Computed properties of AuGeAs (R3m)

AuGeAs was built from AuSiAs (R3m; itself a constructed crystal) by replacing Si by Ge.

The geometry is from r2SCAN (VASP, 500 eV cutoff) under symmetry constraints. Single-point runs followed with the hybrid HSE06 (VASP).

Computing times, on virtual CPUs of a shared Intel Xeon server
Method | k-points | One run
r2SCAN (VASP) | 9×9×9 | not given
SCAN (GPAW) | 9×9×9 | 4.9 min on 2 CPUs
OFR2 (VASP) | 9×9×9 | not given
r2SCAN0 (VASP) | 5×5×5 | not given
HSE06 (VASP) | 5×5×5 | not given
One run is the wall time to compute the 3-atom cell from scratch, at fixed geometry with those k-points, plus any analysis of its bands, orbitals and charges, which differs between methods.

A mobility here is the drift mobility that phonons alone allow, with no impurities, defects or alloy disorder; a Hall mobility can be 0.6 to 2 times that. It is from the Boltzmann equation at the r2SCAN geometry, with bands fitted to a separate HSE06 run and spin–orbit coupling added. The phonons and couplings are PBEsol's, as the program for them takes no meta-GGA. The phonons are adjusted to match the speeds of sound and zone-centre vibrations of r2SCAN (VASP), and PBEsol's permittivity is lowered by a rule tuned to measured ones. In tests with r2SCAN the mobility was 0.7 to 1.2 times the highest measured one for the purest crystals (Si, Ge, GaAs and InP). Across 33 crystals this ratio was typically 1.3, as it was with PBEsol, and between 0.8 and 5 in four cases out of five. A change of under about 10% can be numerical.

The crystal is trigonal (R3m). Its primitive cell in extended XYZ format, in Å:
3
Lattice="1.8722 3.2428 0 -1.8722 3.2428 0 0 -2.1619 5.9809" pbc="T T T"
Ge 0 4.324 3.622
As 0 0 2.489
Au 0 0 0.044

Property | Method and value
Band gap (eV) | r2SCAN gives 0.74, HSE06 gives 1.10
Formation energy (eV/atom) | r2SCAN gives −0.045
Volume per atom (Å³) | r2SCAN gives 24.21
Electron mobility at 300 K (mean over directions), in cm²/(V s) | r2SCAN gives 1280

In r2SCAN the gap is indirect; the valence edge is mainly As p and Ge p. r2SCAN0 typically makes a semiconductor's gap 0.7 eV too wide. The hybrid r2SCAN0 in the program VASP disagrees on the band gap, giving 1.86 eV. PBEsol+D3 in the program GPAW disagrees on the band gap, giving 0.12 eV.

At 0 K, r2SCAN finds no imaginary vibration at the zone centre.